Relaxed crystal structures

BaAu2SnS4 (I222), relaxed in HSE06:
{"group": "I222", "cell": {"a": 6.552, "b": 8.106, "c": 8.207}, "sites": [["Ba", "2a", 0, 0, 0], ["Au", "4j", 0, 0.5, 0.1821], ["Sn", "2c", 0, 0, 0.5], ["S", "8k", 0.2112, 0.1662, 0.3224]]}

Ag2BaSnS4 (I-42m), relaxed in HSE06:
{"group": "I-42m", "cell": {"a": 6.981, "c": 8.322}, "sites": [["Ba", "2a", 0, 0, 0], ["Ag", "4d", 0, 0.5, 0.25], ["Sn", "2b", 0, 0, 0.5], ["S", "8i", 0.1981, 0.1981, 0.3345]]}

Ag2BaSiSe4 (I-42m), relaxed in HSE06:
{"group": "I-42m", "cell": {"a": 7.102, "c": 8.406}, "sites": [["Ba", "2a", 0, 0, 0], ["Ag", "4d", 0, 0.5, 0.25], ["Si", "2b", 0, 0, 0.5], ["Se", "8i", 0.1866, 0.1866, 0.3467]]}

Ag2BaSiTe4 (I-42m), relaxed in HSE06:
{"group": "I-42m", "cell": {"a": 7.588, "c": 9.014}, "sites": [["Ba", "2a", 0, 0, 0], ["Ag", "4d", 0, 0.5, 0.25], ["Si", "2b", 0, 0, 0.5], ["Te", "8i", 0.1919, 0.1919, 0.3416]]}

BaCu2GeO4 (I222), relaxed in HSE06:
{"group": "I222", "cell": {"a": 5.345, "b": 6.115, "c": 7.124}, "sites": [["Ba", "2a", 0, 0, 0], ["Cu", "4j", 0, 0.5, 0.1808], ["Ge", "2c", 0, 0, 0.5], ["O", "8k", 0.1943, 0.1568, 0.3498]]}

Ag2SrSnSe4 (I222), relaxed in HSE06:
{"group": "I222", "cell": {"a": 7.181, "b": 7.589, "c": 8.087}, "sites": [["Sr", "2a", 0, 0, 0], ["Ag", "4j", 0, 0.5, 0.1926], ["Sn", "2c", 0, 0, 0.5], ["Se", "8k", 0.2037, 0.1916, 0.3184]]}

Ag2SrSnSe4 (I-42m), relaxed in HSE06:
{"group": "I-42m", "cell": {"a": 7.329, "c": 8.14}, "sites": [["Sr", "2a", 0, 0, 0], ["Ag", "4d", 0, 0.5, 0.25], ["Sn", "2b", 0, 0, 0.5], ["Se", "8i", 0.1996, 0.1996, 0.3218]]}
